Relaxed structures from a DFT study of SiHCl3 adsorbed on α-quartz SiO2(0001) with 9.7 geminal silanols per nm²

They can include metastable forms and reference structures, such as a clean host or a free molecule. Learned potentials proposed many of the starting structures, and made any amorphous part.

A slab (Cl3H29O84Si36), relaxed in r2SCAN+rVV10 with the first 56 atoms held:
152
Lattice="12.8783 0 0 -6.4392 11.153 0 0 0 30" pbc="T T F"
O 4.898 0.035 5
H 0.004 0.703 5.009
O 0.299 1.628 5
H 8.283 2.296 5.009
O 8.578 3.221 5
H 3.683 3.89 5.009
O 3.978 4.815 5
H -0.916 5.483 5.009
O -0.621 6.408 5
H 7.363 7.076 5.009
O 7.658 8.001 5
H 2.764 8.669 5.009
O 3.058 9.595 5
H -1.836 10.263 5.009
H 6.634 0.006 5.192
H 2.035 1.599 5.192
H 10.314 3.192 5.192
H 5.714 4.786 5.192
H 1.115 6.379 5.192
H -3.485 7.972 5.192
H 4.794 9.565 5.192
O 7.541 0.274 5.441
O 2.942 1.867 5.441
O -1.658 3.46 5.441
O 6.621 5.053 5.441
O 2.022 6.647 5.441
O -2.578 8.24 5.441
O 5.701 9.833 5.441
Si 4.106 0.968 6.098
Si -0.493 2.562 6.098
Si 7.786 4.155 6.098
Si 3.187 5.748 6.098
Si -1.413 7.341 6.098
Si 6.866 8.935 6.098
Si 2.267 10.528 6.098
O 9.677 0.513 6.697
O 5.077 2.107 6.697
O 0.478 3.7 6.697
O 8.757 5.293 6.697
O 4.157 6.887 6.697
O -0.442 8.48 6.697
O -5.042 10.073 6.697
O -0.869 1.538 7.291
O 7.41 3.131 7.291
O 2.81 4.724 7.291
O -1.789 6.317 7.291
O 6.49 7.911 7.291
O 1.891 9.504 7.291
O -2.709 11.097 7.291
Si 10.744 0.739 7.89
Si 6.144 2.333 7.89
Si 1.545 3.926 7.89
Si -3.054 5.519 7.89
Si 5.224 7.113 7.89
Si 0.625 8.706 7.89
Si -3.974 10.299 7.89
O 6.619 0.912 8.479
O 2.018 2.507 8.486
O 10.296 4.099 8.485
O 5.694 5.692 8.485
O 1.096 7.286 8.485
O -3.503 8.879 8.487
O 4.777 10.473 8.486
O 10.066 1.575 9.095
O 5.467 3.166 9.097
O 0.867 4.761 9.095
O 9.147 6.354 9.096
O 4.546 7.948 9.095
O -0.055 9.54 9.094
O -4.652 11.135 9.095
Si 1.749 1.476 9.701
Si 10.029 3.069 9.701
Si 5.428 4.661 9.7
Si 0.83 6.255 9.7
Si -3.771 7.848 9.702
Si 4.508 9.442 9.7
Si -0.093 11.035 9.693
O 4.894 0.095 10.365
O 0.298 1.684 10.379
O 8.579 3.276 10.38
O 3.977 4.863 10.38
O -0.619 6.464 10.384
O 7.658 8.054 10.383
O 3.056 9.649 10.376
O 7.486 0.119 10.814
O 2.891 1.713 10.821
O -1.703 3.309 10.816
O 6.574 4.9 10.816
O 1.977 6.494 10.814
O -2.625 8.086 10.818
O 5.653 9.679 10.817
Si 4.193 1.033 11.48
Si -0.408 2.627 11.487
Si 7.87 4.22 11.486
Si 3.272 5.812 11.484
Si -1.328 7.407 11.489
Si 6.949 8.999 11.489
Si 2.348 10.597 11.479
O 9.852 0.547 11.971
O 5.262 2.128 11.986
O 0.663 3.719 11.994
O 8.94 5.315 11.991
O 4.348 6.903 11.982
O -0.261 8.505 11.995
O -4.857 10.093 11.992
O 3.754 0.196 12.791
O -0.863 1.8 12.799
O 7.416 3.397 12.801
O 2.817 4.994 12.802
O -1.782 6.582 12.804
O 6.496 8.176 12.804
O 1.9 9.774 12.798
Si 10.759 0.896 13.271
Si 6.167 2.489 13.283
Si 1.571 4.083 13.288
Si -3.032 5.676 13.287
Si 5.246 7.267 13.284
Si 0.653 8.865 13.285
Si -3.942 10.455 13.28
O 6.907 1.241 13.999
O 2.316 2.841 14.007
O -2.293 4.428 14.005
O 5.987 6.022 14.005
O 1.395 7.615 13.996
O -3.216 9.206 14.007
O 5.047 10.782 13.964
H 4.63 9.915 14.144
H 6.5 0.372 14.186
H 1.915 1.965 14.186
H 10.178 3.556 14.183
H 5.579 5.152 14.189
H 0.985 6.748 14.185
H -3.626 8.336 14.185
H 0.641 0.022 14.312
O 1.591 0.23 14.275
H 8.881 1.592 14.279
O 9.833 1.799 14.272
H 4.285 3.191 14.28
O 5.239 3.386 14.288
H -0.312 4.784 14.283
O 0.642 4.98 14.294
H 7.964 6.379 14.28
O 8.918 6.575 14.291
H 3.353 7.961 14.272
O 4.306 8.161 14.28
H -1.223 9.565 14.292
O -0.269 9.761 14.298
Cl -0.524 1.558 16.641
Cl 6.519 9.435 16.714
Cl 3.382 10.545 16.886
Si 5.312 10.921 17.397
H 5.41 10.976 18.858

A slab (Cl3H29O84Si36), relaxed in r2SCAN+rVV10 with the first 56 atoms held:
152
Lattice="12.8783 0 0 -6.4392 11.153 0 0 0 30" pbc="T T F"
O 4.898 0.035 5
H 0.004 0.703 5.009
O 0.299 1.628 5
H 8.283 2.296 5.009
O 8.578 3.221 5
H 3.683 3.89 5.009
O 3.978 4.815 5
H -0.916 5.483 5.009
O -0.621 6.408 5
H 7.363 7.076 5.009
O 7.658 8.001 5
H 2.764 8.669 5.009
O 3.058 9.595 5
H -1.836 10.263 5.009
H 6.634 0.006 5.192
H 2.035 1.599 5.192
H 10.314 3.192 5.192
H 5.714 4.786 5.192
H 1.115 6.379 5.192
H -3.485 7.972 5.192
H 4.794 9.565 5.192
O 7.541 0.274 5.441
O 2.942 1.867 5.441
O -1.658 3.46 5.441
O 6.621 5.053 5.441
O 2.022 6.647 5.441
O -2.578 8.24 5.441
O 5.701 9.833 5.441
Si 4.106 0.968 6.098
Si -0.493 2.562 6.098
Si 7.786 4.155 6.098
Si 3.187 5.748 6.098
Si -1.413 7.341 6.098
Si 6.866 8.935 6.098
Si 2.267 10.528 6.098
O 9.677 0.513 6.697
O 5.077 2.107 6.697
O 0.478 3.7 6.697
O 8.757 5.293 6.697
O 4.157 6.887 6.697
O -0.442 8.48 6.697
O -5.042 10.073 6.697
O -0.869 1.538 7.291
O 7.41 3.131 7.291
O 2.81 4.724 7.291
O -1.789 6.317 7.291
O 6.49 7.911 7.291
O 1.891 9.504 7.291
O -2.709 11.097 7.291
Si 10.744 0.739 7.89
Si 6.144 2.333 7.89
Si 1.545 3.926 7.89
Si -3.054 5.519 7.89
Si 5.224 7.113 7.89
Si 0.625 8.706 7.89
Si -3.974 10.299 7.89
O 6.621 0.914 8.483
O 2.016 2.506 8.484
O 10.295 4.098 8.483
O 5.696 5.694 8.487
O 1.095 7.285 8.484
O -3.503 8.879 8.486
O 4.776 10.472 8.484
O 10.067 1.573 9.096
O 5.466 3.168 9.096
O 0.867 4.761 9.096
O 9.147 6.351 9.096
O 4.543 7.947 9.094
O -0.051 9.542 9.096
O -4.653 11.135 9.094
Si 1.749 1.476 9.699
Si 10.028 3.068 9.699
Si 5.428 4.662 9.701
Si 0.828 6.256 9.7
Si -3.774 7.845 9.698
Si 4.506 9.441 9.699
Si -0.088 11.037 9.698
O 4.898 0.095 10.37
O 0.299 1.683 10.38
O 8.578 3.275 10.38
O 3.978 4.87 10.381
O -0.622 6.464 10.38
O 7.648 8.044 10.369
O 3.056 9.65 10.379
O 7.492 0.122 10.818
O 2.894 1.717 10.814
O -1.706 3.308 10.815
O 6.573 4.897 10.819
O 1.975 6.497 10.815
O -2.632 8.082 10.818
O 5.651 9.678 10.815
Si 4.192 1.035 11.48
Si -0.409 2.63 11.485
Si 7.869 4.217 11.488
Si 3.271 5.817 11.485
Si -1.334 7.405 11.488
Si 6.95 8.994 11.476
Si 2.349 10.592 11.488
O 9.858 0.533 11.994
O 5.261 2.128 11.989
O 0.659 3.728 11.987
O 8.938 5.313 11.993
O 4.341 6.912 11.988
O -0.268 8.505 11.992
O -4.848 10.086 11.962
O 3.743 0.2 12.788
O -0.862 1.806 12.8
O 7.419 3.389 12.802
O 2.816 4.996 12.801
O -1.782 6.577 12.802
O 6.502 8.177 12.797
O 1.894 9.766 12.8
Si 10.771 0.895 13.286
Si 6.165 2.488 13.286
Si 1.572 4.08 13.281
Si -3.031 5.671 13.288
Si 5.252 7.271 13.282
Si 0.643 8.862 13.285
Si -3.947 10.445 13.262
O 6.897 1.239 14.009
O 2.322 2.827 13.976
O -2.289 4.422 14
O 5.989 6.021 13.997
O 1.381 7.611 13.998
O -3.207 9.196 13.975
O 5.079 10.8 13.995
H 6.491 0.366 14.184
H 1.903 1.968 14.181
H 10.18 3.554 14.188
H 5.579 5.152 14.18
H 0.973 6.743 14.186
H -3.624 8.337 14.186
H 4.672 9.931 14.186
H -5.846 11.14 14.243
O 1.548 0.187 14.252
H 8.891 1.592 14.29
O 9.845 1.788 14.297
H 4.291 3.185 14.298
O 5.242 3.395 14.287
H -0.309 4.77 14.287
O 0.645 4.965 14.299
H 7.967 6.372 14.285
O 8.921 6.565 14.298
H 3.374 7.976 14.283
O 4.328 8.171 14.289
H -1.232 9.572 14.295
O -0.277 9.763 14.294
Cl 4.034 0.689 16.366
Cl 0.939 1.732 17.075
Cl -4.79 9.626 17.124
Si 2.363 0.34 17.478
H 2.729 0.443 18.894

A slab (Cl3H29O84Si36), relaxed in r2SCAN+rVV10 with the first 56 atoms held:
152
Lattice="12.8783 0 0 -6.4392 11.153 0 0 0 30" pbc="T T F"
O 4.898 0.035 5
H 0.004 0.703 5.009
O 0.299 1.628 5
H 8.283 2.296 5.009
O 8.578 3.221 5
H 3.683 3.89 5.009
O 3.978 4.815 5
H -0.916 5.483 5.009
O -0.621 6.408 5
H 7.363 7.076 5.009
O 7.658 8.001 5
H 2.764 8.669 5.009
O 3.058 9.595 5
H -1.836 10.263 5.009
H 6.634 0.006 5.192
H 2.035 1.599 5.192
H 10.314 3.192 5.192
H 5.714 4.786 5.192
H 1.115 6.379 5.192
H -3.485 7.972 5.192
H 4.794 9.565 5.192
O 7.541 0.274 5.441
O 2.942 1.867 5.441
O -1.658 3.46 5.441
O 6.621 5.053 5.441
O 2.022 6.647 5.441
O -2.578 8.24 5.441
O 5.701 9.833 5.441
Si 4.106 0.968 6.098
Si -0.493 2.562 6.098
Si 7.786 4.155 6.098
Si 3.187 5.748 6.098
Si -1.413 7.341 6.098
Si 6.866 8.935 6.098
Si 2.267 10.528 6.098
O 9.677 0.513 6.697
O 5.077 2.107 6.697
O 0.478 3.7 6.697
O 8.757 5.293 6.697
O 4.157 6.887 6.697
O -0.442 8.48 6.697
O -5.042 10.073 6.697
O -0.869 1.538 7.291
O 7.41 3.131 7.291
O 2.81 4.724 7.291
O -1.789 6.317 7.291
O 6.49 7.911 7.291
O 1.891 9.504 7.291
O -2.709 11.097 7.291
Si 10.744 0.739 7.89
Si 6.144 2.333 7.89
Si 1.545 3.926 7.89
Si -3.054 5.519 7.89
Si 5.224 7.113 7.89
Si 0.625 8.706 7.89
Si -3.974 10.299 7.89
O 6.618 0.913 8.484
O 2.018 2.505 8.483
O 10.299 4.1 8.485
O 5.697 5.693 8.483
O 1.099 7.286 8.485
O -3.501 8.879 8.484
O 4.78 10.473 8.485
O 10.065 1.574 9.095
O 5.465 3.168 9.095
O 0.867 4.759 9.095
O 9.143 6.353 9.094
O 4.546 7.948 9.096
O -0.055 9.541 9.094
O -4.653 11.133 9.095
Si 1.745 1.475 9.696
Si 10.025 3.068 9.698
Si 5.425 4.663 9.698
Si 0.825 6.254 9.697
Si -3.776 7.847 9.697
Si 4.506 9.443 9.699
Si -0.093 11.035 9.698
O 4.891 0.094 10.369
O 0.29 1.683 10.366
O 8.57 3.279 10.368
O 3.972 4.875 10.371
O -0.633 6.458 10.362
O 7.649 8.058 10.37
O 3.052 9.653 10.37
O 7.486 0.118 10.82
O 2.883 1.712 10.819
O -1.715 3.302 10.822
O 6.566 4.901 10.818
O 1.962 6.49 10.823
O -2.636 8.082 10.82
O 5.645 9.679 10.822
Si 4.186 1.034 11.48
Si -0.414 2.62 11.482
Si 7.866 4.219 11.48
Si 3.264 5.811 11.484
Si -1.335 7.399 11.476
Si 6.945 8.997 11.484
Si 2.344 10.588 11.485
O 9.853 0.527 11.996
O 5.253 2.132 11.982
O 0.657 3.713 11.985
O 8.938 5.312 11.985
O 4.33 6.907 11.992
O -0.26 8.491 11.974
O -4.862 10.09 11.989
O 3.741 0.203 12.793
O -0.858 1.787 12.793
O 7.417 3.39 12.793
O 2.817 4.977 12.795
O -1.777 6.57 12.792
O 6.497 8.164 12.795
O 1.895 9.748 12.79
Si 10.77 0.885 13.285
Si 6.17 2.48 13.275
Si 1.568 4.069 13.279
Si -3.027 5.665 13.278
Si 5.247 7.26 13.283
Si 0.647 8.843 13.273
Si -3.946 10.447 13.279
O 6.917 1.223 13.965
O 2.309 2.821 13.992
O -2.288 4.417 13.99
O 5.989 6.007 13.988
O 1.377 7.596 13.998
O -3.197 9.195 13.98
O 5.068 10.789 13.999
H 6.491 0.374 14.188
H 1.9 1.954 14.186
H 10.185 3.546 14.179
H 5.58 5.14 14.182
H 0.971 6.723 14.171
H -3.605 8.327 14.172
H -1.257 9.551 14.231
H 4.662 9.918 14.186
O 1.572 0.184 14.295
H 8.909 1.581 14.323
O 9.858 1.796 14.292
H 4.295 3.168 14.292
O 5.248 3.368 14.294
H -0.313 4.769 14.277
O 0.641 4.967 14.286
H 7.977 6.372 14.284
O 8.931 6.568 14.286
H 3.379 7.971 14.309
O 4.334 8.16 14.298
O -0.298 9.727 14.278
H -5.821 11.139 14.292
Cl 2.276 10.326 16.305
H 0.044 8.565 16.826
Cl 5.63 0.165 17.106
Si 0.571 9.84 17.314
Cl 1.032 9.656 19.283

A slab (Cl3H29O84Si36), relaxed in r2SCAN+rVV10 with the first 56 atoms held:
152
Lattice="12.8783 0 0 -6.4392 11.153 0 0 0 30" pbc="T T F"
O 4.898 0.035 5
H 0.004 0.703 5.009
O 0.299 1.628 5
H 8.283 2.296 5.009
O 8.578 3.221 5
H 3.683 3.89 5.009
O 3.978 4.815 5
H -0.916 5.483 5.009
O -0.621 6.408 5
H 7.363 7.076 5.009
O 7.658 8.001 5
H 2.764 8.669 5.009
O 3.058 9.595 5
H -1.836 10.263 5.009
H 6.634 0.006 5.192
H 2.035 1.599 5.192
H 10.314 3.192 5.192
H 5.714 4.786 5.192
H 1.115 6.379 5.192
H -3.485 7.972 5.192
H 4.794 9.565 5.192
O 7.541 0.274 5.441
O 2.942 1.867 5.441
O -1.658 3.46 5.441
O 6.621 5.053 5.441
O 2.022 6.647 5.441
O -2.578 8.24 5.441
O 5.701 9.833 5.441
Si 4.106 0.968 6.098
Si -0.493 2.562 6.098
Si 7.786 4.155 6.098
Si 3.187 5.748 6.098
Si -1.413 7.341 6.098
Si 6.866 8.935 6.098
Si 2.267 10.528 6.098
O 9.677 0.513 6.697
O 5.077 2.107 6.697
O 0.478 3.7 6.697
O 8.757 5.293 6.697
O 4.157 6.887 6.697
O -0.442 8.48 6.697
O -5.042 10.073 6.697
O -0.869 1.538 7.291
O 7.41 3.131 7.291
O 2.81 4.724 7.291
O -1.789 6.317 7.291
O 6.49 7.911 7.291
O 1.891 9.504 7.291
O -2.709 11.097 7.291
Si 10.744 0.739 7.89
Si 6.144 2.333 7.89
Si 1.545 3.926 7.89
Si -3.054 5.519 7.89
Si 5.224 7.113 7.89
Si 0.625 8.706 7.89
Si -3.974 10.299 7.89
O 6.615 0.915 8.488
O 2.025 2.51 8.488
O 10.319 4.097 8.464
O 5.696 5.695 8.495
O 1.099 7.293 8.501
O -3.508 8.876 8.485
O 4.775 10.47 8.48
O 10.056 1.568 9.089
O 5.464 3.166 9.097
O 0.861 4.763 9.09
O 9.146 6.345 9.098
O 4.538 7.945 9.092
O -0.059 9.552 9.093
O -4.643 11.14 9.098
Si 1.755 1.482 9.705
Si 10.017 3.069 9.671
Si 5.411 4.659 9.703
Si 0.82 6.251 9.706
Si -3.781 7.842 9.696
Si 4.498 9.439 9.691
Si -0.093 11.044 9.708
O 8.549 3.304 10.294
O 4.916 0.133 10.419
O 0.297 1.698 10.37
O 3.953 4.859 10.364
O -0.641 6.459 10.364
O 7.635 8.036 10.356
O 3.047 9.645 10.37
O 7.498 0.129 10.82
O 2.892 1.727 10.831
O -1.749 3.286 10.82
O 6.538 4.883 10.844
O 1.952 6.473 10.84
O -2.644 8.08 10.821
O 5.64 9.677 10.809
Si 4.177 1.053 11.531
Si -0.43 2.633 11.473
Si 7.863 4.197 11.45
Si 3.245 5.77 11.5
Si -1.346 7.391 11.482
Si 6.934 8.982 11.464
Si 2.349 10.586 11.484
O 9.863 0.519 11.995
O 0.592 3.772 11.965
O 8.921 5.293 11.975
O 4.319 6.86 12.012
O -0.27 8.479 11.989
O -4.862 10.068 11.956
O 5.215 2.151 12.105
O 7.479 3.289 12.728
O 3.702 0.186 12.808
O -0.852 1.786 12.788
O 2.801 4.916 12.795
O -1.798 6.554 12.788
O 6.48 8.162 12.78
O 1.889 9.756 12.793
Si 10.788 0.871 13.279
Si 6.233 2.453 13.326
Si 1.512 4.06 13.275
Si -3.048 5.648 13.27
Si 5.244 7.248 13.284
Si 0.646 8.84 13.276
Si -3.967 10.397 13.267
O -3.188 9.148 13.943
O 2.11 2.749 13.981
O -2.309 4.4 13.986
O 6.016 6.025 14.006
O 1.387 7.602 14.001
O 5.091 10.764 13.976
O 6.911 1.182 14.059
H 1.649 1.907 14.127
H 6.515 0.289 14.165
H 10.168 3.53 14.175
H 5.641 5.144 14.212
H 0.989 6.72 14.168
H -3.6 8.289 14.167
H 4.673 9.9 14.168
O 1.511 0.054 14.312
H 8.923 1.538 14.32
O 9.872 1.752 14.31
H -0.323 4.823 14.297
O 0.63 5.02 14.272
H 7.948 6.364 14.259
O 8.906 6.542 14.281
H 3.367 7.957 14.284
O 4.322 8.15 14.292
H -1.238 9.543 14.266
O -0.285 9.746 14.277
H -5.882 10.999 14.275
O 5.477 3.422 14.408
H 3.804 1.036 15.267
H 5.39 3.106 15.316
Si 3.678 0.984 16.723
Cl 1.896 1.692 17.358
Cl -2.471 10.247 17.387
Cl 5.165 2.192 17.472
